Relaxed structures: R3m NiS(02-21) on R-3c InBO3(10-11)

3 cells of NiS(02-21) on 4 of InBO3(10-11), with [2-1-10] along [1-210]; the film is strained by +3.5% and +2.2% in the plane and −2.3% along its normal. The learned potential PET-MAD placed the film on the substrate, for up to three pairs of terminations. DFT then relaxed up to 6 Å on each side of the interface, with the rest of the substrate held and the rest of the film rigid, and the same atoms of each slab alone.

The interface (36 B, 36 In, 45 Ni, 108 O and 45 S atoms), relaxed in r2SCAN+rVV10:
270
Lattice="-9.679 0 0 -4.8395 -10.667 0 0 0 44.8" pbc="T T F"
O -11.49 -6.71 7.077
O -6.65 -6.71 7.077
In -9.723 -7.614 7.543
In -4.883 -7.614 7.543
O -13.599 -9.422 7.552
O -8.76 -9.422 7.552
O -10.886 -10.535 7.828
O -6.047 -10.535 7.828
B -12.073 -6.063 8.125
B -7.234 -6.063 8.125
O -8.628 -5.91 8.091
O -3.788 -5.91 8.091
B -9.623 -10.366 8.203
B -4.783 -10.366 8.203
O -8.005 -3.203 9.079
O -3.166 -3.203 9.079
In -12.134 -9.755 9.264
In -7.294 -9.755 9.264
O -10.555 -8.277 9.345
O -5.716 -8.277 9.345
O -11.385 -5.635 9.255
O -6.546 -5.635 9.255
In -9.657 -4.37 9.337
In -4.818 -4.37 9.337
O -9.027 -0.283 9.322
O -4.188 -0.283 9.322
O -13.201 -8.03 10.233
O -8.361 -8.03 10.233
B -7.332 -2.809 10.174
B -2.493 -2.809 10.174
O -10.777 -2.75 10.155
O -5.938 -2.75 10.155
B -9.726 -8.024 10.392
B -4.886 -8.024 10.392
O -11.389 -10.525 11.137
O -6.55 -10.525 11.137
O -8.983 -5.242 11.155
O -4.144 -5.242 11.155
In -9.687 -1.195 11.207
In -4.848 -1.195 11.207
In -12.092 -6.492 11.274
In -7.252 -6.492 11.274
O -7.962 -2.462 11.377
O -3.123 -2.462 11.377
O -10.338 -7.677 11.559
O -5.498 -7.677 11.559
O -13.472 -10.228 12.253
B -12.096 -10.234 12.289
O -8.632 -10.228 12.253
B -7.256 -10.234 12.289
O -11.048 -4.871 12.253
B -9.674 -4.905 12.3
O -6.209 -4.871 12.253
B -4.835 -4.905 12.3
O -12.788 -7.332 13.161
O -7.948 -7.332 13.161
O -10.368 -1.998 13.161
O -5.529 -1.998 13.161
In -9.679 -8.627 13.301
In -4.84 -8.627 13.301
In -7.259 -3.293 13.301
In -2.42 -3.293 13.301
O -11.41 -9.922 13.441
O -6.57 -9.922 13.441
O -8.99 -4.589 13.441
O -4.151 -4.589 13.441
B -12.099 -7.019 14.312
O -10.721 -7.019 14.312
B -7.259 -7.019 14.312
O -5.881 -7.019 14.312
B -9.679 -1.686 14.312
O -8.301 -1.686 14.312
B -4.84 -1.686 14.312
O -3.462 -1.686 14.312
O -13.83 -9.45 15.183
O -8.99 -9.45 15.183
O -11.41 -4.116 15.183
O -6.57 -4.116 15.183
In -9.679 -5.411 15.323
In -4.84 -5.411 15.323
In -7.259 -0.078 15.323
In -2.42 -0.078 15.323
O -7.948 -6.707 15.464
O -3.109 -6.707 15.464
O -5.529 -1.373 15.464
O -0.689 -1.373 15.464
O -11.057 -9.137 16.334
B -9.679 -9.137 16.334
O -6.217 -9.137 16.334
B -4.84 -9.137 16.334
O -8.637 -3.804 16.334
B -7.259 -3.804 16.334
O -3.798 -3.804 16.334
B -2.42 -3.804 16.334
O -10.368 -6.234 17.205
O -5.529 -6.234 17.205
O -7.948 -0.9 17.205
O -3.109 -0.9 17.205
In -12.099 -7.529 17.346
In -7.259 -7.529 17.346
In -9.679 -2.196 17.346
In -4.84 -2.196 17.346
O -8.99 -8.824 17.486
O -4.151 -8.824 17.486
O -6.57 -3.491 17.486
O -1.731 -3.491 17.486
B -9.679 -5.921 18.357
O -8.301 -5.921 18.357
B -4.84 -5.921 18.357
O -3.462 -5.921 18.357
B -7.259 -0.588 18.357
O -5.881 -0.588 18.357
B -2.42 -0.588 18.357
O -1.042 -0.588 18.357
O -11.41 -8.352 19.228
O -6.57 -8.352 19.228
O -8.99 -3.018 19.228
O -4.151 -3.018 19.228
In -9.679 -9.647 19.368
In -4.84 -9.647 19.368
In -7.259 -4.314 19.368
In -2.42 -4.314 19.368
O -10.368 -5.609 19.509
O -5.529 -5.609 19.509
O -7.948 -0.275 19.509
O -3.109 -0.275 19.509
O -8.633 -8.052 20.378
O -3.795 -8.069 20.391
B -12.094 -8.049 20.381
B -7.26 -8.025 20.361
B -9.681 -2.709 20.385
O -6.215 -2.711 20.4
B -4.843 -2.695 20.36
O -1.377 -2.705 20.399
O -7.971 -5.179 21.202
O -3.081 -5.211 21.164
O -10.373 -10.463 21.284
O -5.535 -10.458 21.283
In -9.698 -6.465 21.383
In -4.813 -6.476 21.39
In -7.271 -1.059 21.42
In -2.421 -1.053 21.427
O -11.429 -7.724 21.535
O -6.567 -7.685 21.501
O -8.98 -2.407 21.538
O -4.121 -2.391 21.497
B -2.426 -4.886 22.319
O -10.737 -4.854 22.436
B -7.316 -4.934 22.373
O -5.932 -4.939 22.435
O -13.188 -10.204 22.504
O -8.347 -10.195 22.507
B -9.743 -10.132 22.494
B -4.899 -10.136 22.49
O -8.948 -7.371 23.229
In -4.866 -3.264 23.247
O -6.57 -1.988 23.213
In -7.208 -8.584 23.323
O -1.803 -1.951 23.278
In -12.103 -8.625 23.427
O -4.086 -7.276 23.368
O -3.215 -4.633 23.407
In -9.682 -3.157 23.43
O -8.053 -4.695 23.508
O -10.412 -9.77 23.604
O -5.564 -9.758 23.596
B -9.632 -7.075 24.388
O -11.015 -6.996 24.368
B -7.135 -2.461 24.381
B -2.361 -2.474 24.424
O -6.174 -7.024 24.464
B -4.801 -6.88 24.481
O -3.688 -2.318 24.744
O -8.39 -2.274 24.783
O -11.167 -3.316 25.119
O -6.197 -3.336 25.064
In -11.986 -5.313 25.191
In -7.173 -5.395 25.333
O -8.934 -6.777 25.512
O -4.225 -6.202 25.542
Ni -5.013 -2.223 26.172
S -12.892 -8.762 26.694
Ni -9.901 -6.207 27.107
Ni -5.046 -9.655 27.207
S -6.88 -8.55 27.402
S -6.658 -1.444 27.368
S -8.332 -4.763 27.454
S -3.604 -1.307 27.462
Ni -3.991 -6.602 27.566
S -11.726 -5.184 27.638
Ni -11.319 -9.86 27.766
Ni -8.689 -9.765 27.919
Ni -6.648 -6.194 27.941
Ni -8.57 -2.603 27.892
Ni -1.784 -2.592 27.899
S -9.986 -0.925 28.122
S -10.091 -8.094 28.209
S -5.124 -4.652 28.202
Ni -10.126 -4.461 29.038
Ni -5.222 -0.944 29.021
Ni -5.466 -8.116 29.069
S -3.667 -6.938 29.709
S -11.714 -10.357 29.914
S -8.509 -10.36 30.01
S -6.918 -6.786 30.03
S -8.521 -3.225 29.988
S -2.043 -3.204 29.955
Ni -11.395 -8.037 30.144
Ni -8.901 -7.986 30.197
Ni -6.505 -4.485 30.17
Ni -4.028 -4.507 30.17
Ni -8.867 -0.887 30.173
Ni -1.703 -0.921 30.188
S -5.318 -9.721 30.644
S -5.278 -2.613 30.624
S -10.168 -6.139 30.656
Ni -10.15 -9.753 31.535
Ni -5.305 -6.215 31.529
Ni -10.136 -2.632 31.539
S -11.766 -8.415 32.338
S -8.53 -8.406 32.341
S -6.927 -4.859 32.338
S -3.69 -4.85 32.341
S -8.53 -1.294 32.341
S -2.087 -1.304 32.338
Ni -13.724 -9.592 32.613
Ni -6.567 -9.597 32.612
Ni -11.406 -6.042 32.612
Ni -8.885 -6.036 32.613
Ni -6.567 -2.486 32.612
Ni -4.045 -2.481 32.613
S -5.309 -7.779 33.118
S -10.148 -4.223 33.118
S -5.309 -0.667 33.118
Ni -10.148 -7.83 33.863
Ni -5.309 -4.275 33.863
Ni -0.469 -0.719 33.863
S -13.399 -10.057 34.77
S -6.896 -10.058 34.768
S -11.736 -6.503 34.768
S -8.56 -6.501 34.77
S -6.896 -2.947 34.768
S -3.72 -2.945 34.77
Ni -6.594 -7.696 35.078
Ni -4.023 -7.697 35.08
Ni -11.434 -4.141 35.078
Ni -8.862 -4.141 35.08
Ni -6.594 -0.585 35.078
Ni -4.023 -0.586 35.08
S -10.149 -9.462 35.399
S -5.309 -5.906 35.399
S -10.149 -2.35 35.399
Ni -5.309 -9.433 36.396
Ni -10.149 -5.878 36.396
Ni -5.309 -2.322 36.396
Ni -11.423 -9.223 37.152
Ni -8.877 -9.225 37.154
Ni -6.583 -5.667 37.152
Ni -4.037 -5.669 37.154
Ni -8.877 -2.113 37.154
Ni -1.743 -2.111 37.152
S -13.325 -8.089 37.256
S -6.973 -8.09 37.255
S -8.485 -4.534 37.256
S -2.133 -4.534 37.255
S -6.973 -0.979 37.255
S -3.646 -0.978 37.256
S -10.149 -7.622 37.768
S -5.309 -4.066 37.768
S -0.47 -0.511 37.768

The strained slab of R3m NiS(02-21) alone (45 Ni and 45 S atoms), relaxed in r2SCAN+rVV10:
90
Lattice="-9.679 0 0 -4.8395 -10.667 0 0 0 24" pbc="T T F"
S -12.651 -8.304 6.53
S -7.811 -4.749 6.531
S -2.971 -1.193 6.531
S -6.319 -8.893 7.014
S -11.159 -5.338 7.013
S -6.32 -1.781 7.013
Ni -14.016 -9.742 7.165
Ni -9.177 -6.187 7.165
Ni -4.338 -2.63 7.164
Ni -8.187 -9.966 7.479
Ni -3.348 -6.41 7.478
Ni -8.187 -2.854 7.479
Ni -11.33 -9.491 7.657
S -9.518 -8.245 7.685
Ni -6.488 -5.935 7.657
S -4.677 -4.689 7.685
Ni -1.649 -2.379 7.657
S -9.517 -1.133 7.685
Ni -5.308 -8.116 8.746
Ni -10.148 -4.561 8.745
Ni -5.309 -1.006 8.746
S -8.491 -10.516 9.599
S -11.732 -10.405 9.565
S -3.651 -6.96 9.598
S -6.893 -6.849 9.565
S -8.491 -3.405 9.599
S -2.053 -3.293 9.565
Ni -8.863 -8.15 9.84
Ni -4.023 -4.594 9.84
Ni -8.863 -1.038 9.841
Ni -11.437 -8.163 9.905
Ni -6.598 -4.608 9.905
Ni -1.759 -1.052 9.905
S -5.304 -9.843 10.3
S -10.144 -6.288 10.3
S -5.304 -2.732 10.3
Ni -10.125 -9.891 11.178
Ni -5.286 -6.335 11.178
Ni -10.125 -2.78 11.178
S -11.748 -8.557 12.012
S -8.512 -8.547 12.015
S -6.909 -5.001 12.012
S -3.672 -4.992 12.015
S -8.512 -1.436 12.015
S -2.069 -1.446 12.012
Ni -13.706 -9.734 12.287
Ni -6.549 -9.739 12.286
Ni -11.389 -6.183 12.286
Ni -8.867 -6.178 12.287
Ni -6.549 -2.628 12.286
Ni -4.027 -2.622 12.287
S -5.291 -7.92 12.792
S -10.131 -4.365 12.792
S -5.291 -0.809 12.792
Ni -10.13 -7.972 13.537
Ni -5.291 -4.416 13.537
Ni -0.452 -0.861 13.537
S -13.382 -10.199 14.444
S -6.879 -10.2 14.442
S -11.718 -6.645 14.442
S -8.542 -6.643 14.444
S -6.879 -3.089 14.442
S -3.703 -3.087 14.444
Ni -6.576 -7.838 14.752
Ni -4.005 -7.839 14.754
Ni -11.416 -4.282 14.752
Ni -8.845 -4.283 14.754
Ni -6.576 -0.727 14.752
Ni -4.005 -0.728 14.754
S -10.131 -9.604 15.073
S -5.291 -6.048 15.073
S -10.131 -2.492 15.073
Ni -5.291 -9.575 16.07
Ni -10.131 -6.019 16.07
Ni -5.291 -2.464 16.07
Ni -11.405 -9.365 16.826
Ni -8.859 -9.367 16.828
Ni -6.565 -5.809 16.826
Ni -4.02 -5.811 16.828
Ni -8.859 -2.255 16.828
Ni -1.726 -2.253 16.826
S -13.307 -8.231 16.93
S -6.955 -8.232 16.929
S -11.794 -4.676 16.929
S -8.468 -4.675 16.93
S -6.955 -1.12 16.929
S -3.628 -1.12 16.93
S -10.131 -7.764 17.442
S -5.292 -4.208 17.442
S -0.452 -0.652 17.442
